Relaxed crystal structures

CsTiCl3 (Cmcm), relaxed in r2SCAN+rVV10:
{"group": "Cmcm", "cell": {"a": 7.186, "b": 12.65, "c": 5.954}, "sites": [["Cs", "4c", 0, 0.3331, 0.75], ["Ti", "4a", 0, 0, 0], ["Cl", "4c", 0, 0.1618, 0.25], ["Cl", "8g", 0.2442, -0.0802, 0.25]]}

RbTiCl3 (Cmcm), relaxed in r2SCAN+rVV10:
{"group": "Cmcm", "cell": {"a": 7.003, "b": 12.343, "c": 5.885}, "sites": [["Rb", "4c", 0, 0.3333, 0.75], ["Ti", "4a", 0, 0, 0], ["Cl", "4c", 0, 0.1661, 0.25], ["Cl", "8g", 0.2506, -0.0825, 0.25]]}

CsNbCl3 (P-6m2), relaxed in r2SCAN+rVV10:
{"group": "P-6m2", "cell": {"a": 7.527, "c": 5.534}, "sites": [["Cs", "1e", "2/3", "1/3", 0], ["Cs", "1d", "1/3", "2/3", 0.5], ["Nb", "2g", 0, 0, 0.2096], ["Cl", "3j", 0.1749, -0.1749, 0], ["Cl", "3k", -0.1601, 0.1601, 0.5]]}

CsNbCl3 (P63/mmc), relaxed in r2SCAN+rVV10:
{"group": "P6_3/mmc", "cell": {"a": 7.367, "c": 5.784}, "sites": [["Cs", "2d", "1/3", "2/3", 0.75], ["Nb", "2a", 0, 0, 0], ["Cl", "6h", 0.1675, 0.335, 0.25]]}

KVCl3 (Pnma), relaxed in r2SCAN+rVV10:
{"group": "Pnma", "cell": {"a": 5.99, "b": 6.882, "c": 11.662}, "sites": [["K", "4c", 0.7384, 0.25, 0.5885], ["V", "4c", 0.0836, 0.25, 0.2501], ["Cl", "4c", 0.3351, 0.25, 0.4174], ["Cl", "8d", 0.3342, 0.4959, 0.1653]]}

OsOCl3 (P42/mnm), relaxed in r2SCAN+rVV10:
{"group": "P4_2/mnm", "cell": {"a": 10.562, "c": 3.703}, "sites": [["Os", "4f", 0.1225, 0.1225, 0], ["O", "4g", 0.1188, 0.1188, 0.5], ["Cl", "4g", 0.1084, -0.1084, 0], ["Cl", "8i", 0.3355, 0.1099, 0]]}

RuOCl3 (P42/mnm), relaxed in r2SCAN+rVV10:
{"group": "P4_2/mnm", "cell": {"a": 10.493, "c": 3.678}, "sites": [["Ru", "4f", 0.1246, 0.1246, 0], ["O", "4g", 0.1209, 0.1209, 0.5], ["Cl", "4g", 0.1081, -0.1081, 0], ["Cl", "8i", 0.3382, 0.1102, 0]]}

KTiCl3 (Pnma), relaxed in r2SCAN+rVV10:
{"group": "Pnma", "cell": {"a": 6.006, "b": 6.914, "c": 11.919}, "sites": [["K", "4c", 0.7296, 0.25, 0.5914], ["Ti", "4c", 0.0863, 0.25, 0.2504], ["Cl", "4c", 0.3381, 0.25, 0.4194], ["Cl", "8d", 0.3365, 0.5013, 0.1651]]}

RbVCl3 (P63/mmc), relaxed in HSE06+D3:
{"group": "P6_3/mmc", "cell": {"a": 6.946, "c": 5.873}, "sites": [["Rb", "2d", "1/3", "2/3", 0.75], ["V", "2a", 0, 0, 0], ["Cl", "6h", 0.1639, 0.3278, 0.25]]}
